Relaxed structures: amorphous Si65Al35 oxynitride with 48% N

A learned potential made each cell by melting and quenching, and DFT then relaxed it at 0 K.

A cell of the glass, with its volume free (Al14N28O31Si26), relaxed in r2SCAN+rVV10:
99
Lattice="10.3392 0 0 0 10.3392 0 0 0 10.3392" pbc="T T T"
O 2.703 9.154 0.103
O 3.277 3.452 0.197
Al 7.236 1.259 0.675
O 8.055 2.858 0.697
O 8.111 8.225 0.743
Si 3.954 5.064 0.931
Al 4.47 2.462 0.966
N 0.906 7.593 1.036
Si 1.11 5.902 1.138
O 4.626 6.77 1.181
O 1.164 2.25 1.336
Si 3.107 9.784 1.526
O 2.577 5.48 1.727
N 4.935 4.021 1.894
N 3.637 1.119 2.008
O 7.616 5.145 2.02
O 0.011 5.471 2.19
Si 7.693 8.759 2.25
N 6.978 0.09 2.278
Al 8.158 3.51 2.331
O 1.583 10.154 2.292
Al 0.445 8.722 2.361
Si 1.934 1.504 2.519
N 4.174 9.011 2.542
Si 4.837 7.473 2.667
Al 5.096 0.14 3.021
N 6.567 7.594 2.952
N 9.14 8.768 3.134
N 6.784 2.568 3.206
Si 7.399 6.108 3.282
N 9.52 3.498 3.54
Si 5.535 3.743 3.454
Si 10.087 5.072 3.722
O 3.964 6.661 3.742
Si 7.339 1.055 3.793
O 1.021 7.909 3.863
N 1.618 2.042 4.131
O 6.259 5.193 4.198
N 8.867 6.266 4.153
Al 2.329 6.748 4.294
N 8.914 0.971 4.42
Si 9.709 7.765 4.429
Si 10.062 2.267 4.537
N 4.506 3.041 4.612
N 1.154 5.349 4.589
N 5.798 0.372 4.742
Si 2.925 2.701 5.125
Al 5.431 1.907 5.853
O 4.927 8.263 5.99
Al 6.555 5.569 6.066
N 9.919 8.025 6.095
Al 8.473 0.658 6.24
N 9.905 2.584 6.203
O 2.419 3.815 6.204
O 7.787 4.43 6.201
Si 1.626 5.269 6.199
N 2.511 6.831 6.213
N 7.56 9.407 6.236
Si 5.907 9.556 6.163
O 3.486 1.628 6.371
N 7.113 1.915 6.571
O 7.404 6.889 6.713
Si 8.386 8.094 6.825
Si 8.224 3.105 6.912
Si 4.122 7.115 6.926
N 4.993 5.637 7.013
Al 1.242 8.126 6.997
O 1.769 9.762 7.178
N 0.554 4.987 7.46
O 5.417 0.042 7.562
Si 0.186 3.307 7.631
O 9.52 0.329 7.68
Si 3.166 2.177 7.94
O 4.303 3.29 8.076
Al 0.944 0.462 8.243
N 1.476 2.343 8.437
N 9.039 3.199 8.431
Si 5.068 4.708 8.441
O 3.904 7.773 8.363
O 8.541 8.397 8.562
N 0.947 7.413 8.676
Si 0.206 5.878 8.91
O 3.54 0.96 8.974
O 6.474 4.21 9.015
Si 5.018 0.248 9.149
Si 9.095 9.919 9.099
N 8.901 5.89 9.502
O 6.438 6.998 9.463
Al 8.097 4.167 9.64
O 4.248 5.491 9.656
O 7.883 0.299 9.778
Si 7.956 7.241 9.758
Al 4.851 7.556 9.813
N 0.292 9.912 9.784
Si 1.21 8.47 9.968
N 0.971 4.929 10.1
O 5.205 9.323 10.091
O 5.606 1.497 10.26
Al 1.56 3.229 10.266

A cell of the glass, with its volume free (Al14N28O31Si26), relaxed in r2SCAN+rVV10:
99
Lattice="10.4197 0 0 0 10.4197 0 0 0 10.4197" pbc="T T T"
N 7.272 2.313 0.102
Al 8.267 3.984 0.125
O 2.501 9.882 0.099
N 1.343 4.271 0.293
Al 1.806 8.237 0.301
O 5.171 5.291 0.411
O 0.579 6.853 0.581
N 8.405 7.456 0.588
O 0.603 1.585 0.77
Si 1.776 2.734 0.847
Si 5.728 9.351 0.765
N 7.275 9.996 1.009
O 4.713 0.2 1.107
Si 0.557 5.361 1.35
O 10.054 9.55 1.287
N 9.307 4.796 1.401
Si 8.55 8.857 1.437
Si 7.327 1.206 1.483
O 2.858 7.706 1.565
Si 10.301 0.629 1.835
Al 5.325 5.225 2.126
O 5.434 8.345 2.122
N 8.887 1.381 2.346
O 2.044 2.792 2.481
O 6.938 5.96 2.497
Si 3.908 7.908 2.713
Si 8.38 5.111 2.757
N 6.483 1.621 2.94
N 4.559 3.789 2.88
N 1.286 5.468 2.927
O 8.351 8.551 3.003
O 0.968 0.289 3.097
Al 6.867 7.706 3.143
O 7.861 3.727 3.402
Al 3.045 4.803 3.394
N 4.319 6.372 3.362
Si 8.013 2.099 3.628
Si 5.233 2.511 3.718
N 3.257 9.107 3.758
Al 2.011 1.751 3.873
O 3.863 1.432 3.99
N 9.08 5.908 4.052
O 0.731 7.956 4.139
Si 1.557 9.351 4.094
Si 0.383 6.235 4.155
O 6.213 8.572 4.451
Si 3.703 10.394 4.797
O 6.401 5.891 5.13
Si 4.695 6.048 5.081
O 8.396 1.857 5.156
O 5.805 2.772 5.229
N 2.012 0.195 5.258
N 3.429 4.9 5.307
O 1.641 2.817 5.35
Si 8.035 5.761 5.489
N 0.734 5.452 5.712
Si 5.554 8.674 5.861
O 4.503 7.413 5.971
N 4.822 10.223 6.038
Si 2.048 4.363 6.111
Al 7.275 2.759 6.194
N 8.889 7.066 6.256
Al 1.62 1.457 6.573
N 8.089 4.436 6.571
Si 0.021 6.516 6.842
O 1.188 7.66 6.869
O 6.683 8.649 6.996
Si 8.255 8.363 7.131
O 9.279 9.603 7.056
O 3.229 1.577 7.385
Si 4.126 0.105 7.605
O 0.615 0.891 7.805
O 7.219 1.99 7.82
N 2.032 3.837 7.798
N 3.311 9.101 7.901
Si 8.576 4.78 8.158
Si 1.885 8.291 8.175
O 4.988 6.191 8.316
N 10.061 5.832 8.395
Si 10.131 10.106 8.386
Si 3.308 2.907 8.578
O 8.292 7.823 8.643
N 4.898 3.503 8.687
Al 4.274 7.691 8.866
N 4.872 0.596 9.028
N 9.362 3.48 9.035
Al 0.663 4.31 8.998
Al 8.51 1.869 9.054
Al 5.957 2.065 9.106
N 0.52 8.767 9.122
Si 5.492 4.99 9.26
N 7.292 5.194 9.332
O 2.559 7.239 9.292
O 9.092 0.328 9.408
Al 9.743 7.345 9.731
Al 7.084 7.199 9.807
N 5.589 8.255 9.941
N 2.951 2.147 10.139
Si 3.651 0.551 10.31

A cell of the glass, with its volume free (Al14N28O29Si25), relaxed in r2SCAN+rVV10:
96
Lattice="10.3691 0 0 0 10.3691 0 0 0 10.3691" pbc="T T T"
Si 4.158 7.568 0.012
O 5.808 7.753 0.087
Al 6.988 0.401 0.161
Al 4.824 2.5 0.394
N 0.799 3.042 0.493
N 3.517 6.064 0.468
N 6.197 3.712 0.615
Si 7.394 7.626 0.589
Si 0.087 4.547 0.802
N 3.294 8.84 0.844
Si 3.982 0.062 0.913
Al 9.575 2.17 0.93
N 2.922 1.437 1.012
N 8.853 3.971 1.027
N 7.492 9.354 1.349
N 0.32 8.469 1.374
Al 9.454 9.832 1.566
N 7.478 6.618 1.933
Si 1.917 8.451 2.019
Si 3.272 5.661 2.095
O 2.443 4.256 2.204
O 4.977 0.091 2.26
N 9.313 1.069 2.333
O 4.723 2.771 2.289
Si 5.765 4.076 2.255
Al 8.433 5.152 2.383
O 10.317 5.399 2.364
Al 2.954 2.616 2.502
Si 6.317 9.586 2.561
N 4.819 5.401 2.763
N 2.189 6.88 2.784
O 2.016 9.627 3.131
Al 6.13 6.557 3.202
O 5.42 8.257 3.192
N 7.15 4.149 3.327
Si 0.902 6.117 3.681
O 0.05 2.979 3.841
Si 9.544 1.606 3.895
N 6.688 10.07 4.13
N 2.538 2.153 4.244
Al 2.027 0.263 4.531
O 10.109 6.983 4.497
Si 5.23 9.236 4.614
O 0.05 0.446 4.692
Si 1.309 3.343 4.841
Si 7.108 3.384 4.814
O 6.71 6.411 4.801
N 8.188 2.017 4.871
O 5.764 2.279 4.855
N 1.423 5.036 4.88
N 3.917 10.229 5.132
Si 6.914 0.966 5.201
Al 4.091 1.779 5.278
N 5.334 8.318 5.998
Si 6.707 7.345 6.086
Si 9.643 7.396 6.062
O 8.154 8.079 6.055
O 6.995 4.121 6.255
O 1.732 0.527 6.429
Al 0.035 10.326 6.417
N 0.976 3.134 6.53
O 0.158 8.647 6.5
O 6.436 0.51 6.608
O 2.679 8.239 6.592
Si 3.963 9.17 6.639
Al 0.961 4.991 6.756
N 3.607 2.396 6.911
Si 1.967 1.965 7.222
N 9.834 6.099 7.216
O 9.383 0.831 7.471
O 6.695 6.504 7.462
Si 6.701 4.914 7.649
O 2.218 5.593 7.897
O 5.049 4.683 8.039
Al 2.211 7.412 8.018
O 4.27 9.993 7.965
Si 4.481 3.088 8.13
Al 5.742 0.53 8.241
O 5.873 2.345 8.388
O 1.696 1.578 8.779
O 3.846 7.286 8.783
Si 8.792 0.577 8.915
N 7.898 4.702 8.868
Si 9.178 5.985 8.854
O 7.299 10.167 8.875
Al 3.531 5.348 9.144
O 1.021 8.016 9.079
N 3.517 3.371 9.568
O 0.081 5.454 9.826
N 8.718 7.433 9.789
N 8.207 1.879 9.999
Si 2.157 2.357 10.127
Si 10.224 8.439 10.064
N 9.696 10.093 10.052
N 5.217 0.712 10.239
Si 7.673 3.59 10.185

A cell of the glass, with its volume free (Al14N28O31Si26), relaxed in r2SCAN+rVV10:
99
Lattice="10.3969 0 0 0 10.3969 0 0 0 10.3969" pbc="T T T"
O 4.082 10.311 0.042
Si 7.906 8.317 0.053
N 0.24 0.511 0.201
O 7.235 3.538 0.242
O 4.338 7.871 0.169
Si 1.208 1.988 0.341
Al 4.203 1.618 0.392
Al 5.551 9.323 0.581
Al 0.844 6.837 0.702
O 9.398 8.449 0.739
O 0.133 3.189 0.872
Al 3.935 5.287 1.149
N 1.648 8.529 1.087
N 2.617 2.051 1.243
O 6.725 7.814 1.154
Si 0.224 9.534 1.215
O 5.597 1.974 1.349
N 2.19 5.787 1.392
O 8.266 0.941 1.98
Al 0.919 4.491 2.02
O 10.18 5.869 2.223
Si 6.645 1.189 2.271
N 5.931 10.053 2.267
O 3.845 4.014 2.487
O 7.593 6.03 2.476
N 4.828 6.235 2.47
Si 6.328 6.972 2.546
Al 2.686 7.65 2.492
Si 2.834 2.658 2.827
N 10.362 9.817 2.88
O 3.859 8.751 3.17
Si 9.11 0.526 3.348
Si 8.946 5.941 3.33
N 1.394 3.328 3.368
Si 5.274 9.345 3.606
N 6.756 2.113 3.716
Si 4.427 5.099 3.698
O 8.612 4.448 3.899
N 3.699 1.917 4.041
N 1.596 7.647 4.005
N 9.481 2 4.14
N 6.289 7.896 4.06
Si 0.192 8.573 4.127
N 9.159 7.465 4.229
O 8.164 9.973 4.328
Si 5.252 2.534 4.426
Si 8.09 2.97 4.455
N 5.438 4.216 4.626
Si 0.433 2.936 4.716
O 3.303 5.775 4.657
Si 7.824 8.457 4.824
O 5.476 10.197 4.97
O 0.226 4.487 5.296
Si 2.439 6.984 5.309
O 0.2 9.555 5.437
Al 3.247 1.844 5.898
N 0.929 2.029 6.125
N 5.173 2.154 6.123
N 7.817 3.174 6.111
Al 5.584 7.436 6.107
O 3.77 7.897 6.052
N 2.597 0.123 6.37
Si 0.91 0.27 6.386
Si 5.699 0.603 6.394
Al 6.129 4.021 6.356
O 6.284 5.804 6.5
N 7.303 8.331 6.46
Si 0.204 5.361 6.647
N 1.435 6.608 6.621
O 3.011 3.206 7.017
O 7.171 0.767 7.223
Si 3.461 9.33 7.163
N 9.166 5.931 7.334
Al 7.541 6.739 7.44
N 4.994 9.927 7.486
Si 7.782 2.335 7.569
Si 1.55 2.967 7.593
O 0 0.002 7.747
O 0.706 4.32 7.81
Al 6.606 9.285 8.054
O 6.591 3.534 8.178
Si 1.946 7.021 8.242
O 5.822 7.453 8.175
N 2.599 8.61 8.42
O 3.2 6.06 8.649
N 8.925 2.142 8.822
Si 10.252 1.054 8.96
N 1.31 2.047 9.013
Si 9.555 6.169 8.966
O 8.196 7.184 9.246
Al 4.678 6.701 9.254
N 0.622 6.886 9.298
O 4.612 2.767 9.571
Si 5.923 3.672 9.736
N 7.013 9.549 9.795
O 9.324 5.06 10.067
Al 8.926 3.403 10.246
O 5.189 5.182 10.163
Al 2.948 8.987 10.174

A cell of the glass, with its volume free (Al14N28O31Si26), relaxed in r2SCAN+rVV10:
99
Lattice="10.4967 0 0 0 10.4967 0 0 0 10.4967" pbc="T T T"
O 0.127 5.499 0.026
Si 7.683 7.376 0.198
O 0.292 9.715 0.582
O 4.127 1.939 0.68
Al 0.277 3.978 0.826
Al 5.958 4.94 0.807
Al 1.537 0.46 0.871
Al 7.848 2.548 0.969
N 8.338 8.826 1.006
N 7.406 5.986 1.052
O 5.82 10.303 1.192
N 8.496 0.866 1.306
O 9.124 3.689 1.335
O 4.362 5.158 1.387
Si 7.302 10.077 1.737
O 0.66 1.756 1.785
Al 10.126 8.604 1.843
Al 4.393 0.573 1.917
N 6.662 3.569 2.002
Al 8.132 4.876 2.226
N 2.671 10.369 2.159
N 0.114 6.992 2.599
N 0.986 4.135 2.655
Si 4.156 5.469 2.947
Si 9.006 0.747 3.036
Si 0.58 2.567 3.225
Si 1.212 5.743 3.218
O 2.731 6.187 3.15
N 10.313 10.046 3.257
N 4.953 1.552 3.45
Si 5.85 3.075 3.408
O 5.147 6.668 3.392
N 7.554 10.44 3.43
Si 1.653 10.39 3.484
O 4.964 9.385 3.619
O 8.555 5.578 3.739
N 9.437 2.203 3.868
N 4.46 4.079 3.949
Si 9.722 6.636 4.034
Al 5.965 0.173 4.331
N 1.722 1.56 4.29
Al 3.505 2.395 4.336
Si 5.054 7.96 4.338
N 6.816 3.202 4.836
N 1.512 9.194 4.762
N 0.616 5.966 4.866
N 9.211 7.992 4.894
Si 10.239 9.351 4.948
O 6.467 7.876 5.084
Si 8.448 2.801 5.23
O 3.857 7.923 5.444
Si 7.834 7.613 5.83
Al 5.356 3.914 5.867
O 9.303 4.036 5.869
Si 2.579 8.707 6.013
N 5.981 0.228 6.129
N 3.865 2.603 6.146
Al 1.274 0.816 6.162
N 10.103 10.399 6.251
O 7.864 6.116 6.409
O 8.451 1.836 6.546
Si 1.109 5.931 6.474
O 2.23 4.777 6.671
N 2.583 10.148 6.938
Al 5.095 1.489 7.022
Si 8.916 5.067 7.041
O 4.97 5.153 7.028
O 1.946 7.42 7.007
O 7.883 8.678 7.001
Si 2.636 3.275 7.187
N 1.296 2.25 7.319
Si 6.636 9.693 7.295
Si 9.02 0.606 7.439
O 6.087 2.882 7.506
N 10.333 5.817 7.633
O 5.417 8.867 7.87
O 7.635 0.105 8.281
O 8.162 4.378 8.293
Si 4.378 4.993 8.529
O 4.346 0.96 8.61
Si 3.033 10.327 8.56
N 3.434 3.521 8.748
Si 6.884 3.527 8.741
Si 2.444 7.509 8.827
N 9.923 0.817 8.882
Si 0.747 1.87 8.89
N 3.729 6.447 9.033
Al 4.861 7.99 9.227
Si 10.25 6.414 9.293
O 0.941 7.531 9.339
N 3.225 8.9 9.369
O 5.764 4.605 9.485
O 8.829 7.173 9.502
N 2.148 0.994 9.622
Si 3.575 2.091 9.702
O 7.23 2.497 9.873
O 0.658 3.071 9.91
O 6.253 7.802 10.14
Al 9.269 10.371 10.356

A cell of the glass, with its volume free (Al14N30O32Si28), relaxed in r2SCAN+rVV10:
104
Lattice="10.5137 0 0 0 10.5137 0 0 0 10.5137" pbc="T T T"
N 3.917 2.736 0.003
O 2.718 5.001 0.13
N 2.463 0.214 0.213
O 10.237 3.381 0.185
Si 7.518 0.22 0.343
O 8.604 1.392 0.405
N 9.185 7.342 0.431
Al 5.478 1.996 0.621
Al 1.46 6.042 0.632
Si 4.078 7.423 0.578
Si 2.841 1.808 0.828
O 5.276 5.023 0.766
Si 6.663 4.217 1.141
N 4.582 8.956 1.188
N 0.152 9.884 1.377
Si 10.228 8.19 1.541
Si 3.418 10.094 1.489
Si 0.203 3.261 1.735
Si 8.139 6.718 1.674
O 4.161 1.046 1.771
N 1.453 2.05 1.849
N 7.932 5.053 1.929
N 7.178 10.188 1.926
O 0.645 4.846 1.953
O 3.829 6.629 1.999
Si 6.037 8.926 2.026
N 6.237 2.847 2.081
N 1.118 7.297 2.065
N 6.681 7.398 2.166
Si 1.058 0.452 2.556
O 9.535 2.806 2.726
N 9.228 7.466 2.834
N 2.488 9.982 2.941
Al 0.109 6.065 3.201
Al 8.466 4.013 3.398
Al 1.777 8.315 3.525
Si 3.88 6.326 3.629
Si 5.858 2.602 3.686
Si 7.186 10.389 3.654
N 5.883 9.071 3.812
O 2.934 4.983 3.923
O 0.434 0.695 4.004
Si 6.503 7.39 3.963
O 4.295 2.803 4.177
N 6.105 1.03 4.267
O 9.847 4.851 4.32
N 5.46 6.133 4.289
O 6.937 3.716 4.425
N 3.128 7.596 4.422
Si 9.163 8.304 4.359
N 8.67 10.001 4.396
Al 4.655 10.361 4.413
O 0.278 8.105 4.579
Si 3.259 3.787 4.995
N 7.847 7.453 5.065
Si 9.806 0.597 5.165
Al 6.111 4.921 5.539
N 1.845 3.1 5.707
Al 10.449 3.644 5.657
N 9.33 2.105 5.757
O 3.972 9.921 5.939
Al 3.395 8.153 6.085
N 4.388 4.424 6.205
O 10.42 10.146 6.365
O 7.078 5.465 6.888
Al 7.737 7.055 6.882
O 10.317 4.728 7.036
O 1.964 8.544 7.057
Al 8.088 1.831 7.158
Si 2.221 2.371 7.246
N 4.506 7.185 7.184
N 3.886 2.035 7.446
N 6.607 2.904 7.375
Al 3.812 0.246 7.526
O 1.949 0.654 7.484
Si 5.001 3.279 7.52
Si 3.893 5.62 7.473
Si 0.971 9.787 7.499
O 8.08 0.102 7.582
N 2.263 5.913 7.667
O 6.669 8.401 7.847
N 9.012 7.777 8.03
Si 0.979 4.915 8.133
O 1.516 3.321 8.382
Si 5.14 8.118 8.429
Si 8.09 9.207 8.358
O 8.861 2.731 8.562
Al 7.456 4.069 8.615
N 4.64 4.585 8.644
O 4.379 9.532 8.578
Al 1.693 7.464 8.689
N 0.754 9.134 9.058
O 8.226 5.493 9.276
Si 9.325 6.665 9.347
N 0.451 6.058 9.417
O 0.206 1.072 9.565
Si 9.576 2.162 9.891
O 5.175 7.289 9.854
O 8.022 9.493 9.947
O 6.139 0.712 10.22
O 6.839 3.431 10.221
Si 4.124 4.379 10.265
O 2.63 7.512 10.308
Si 0.855 10.269 10.291
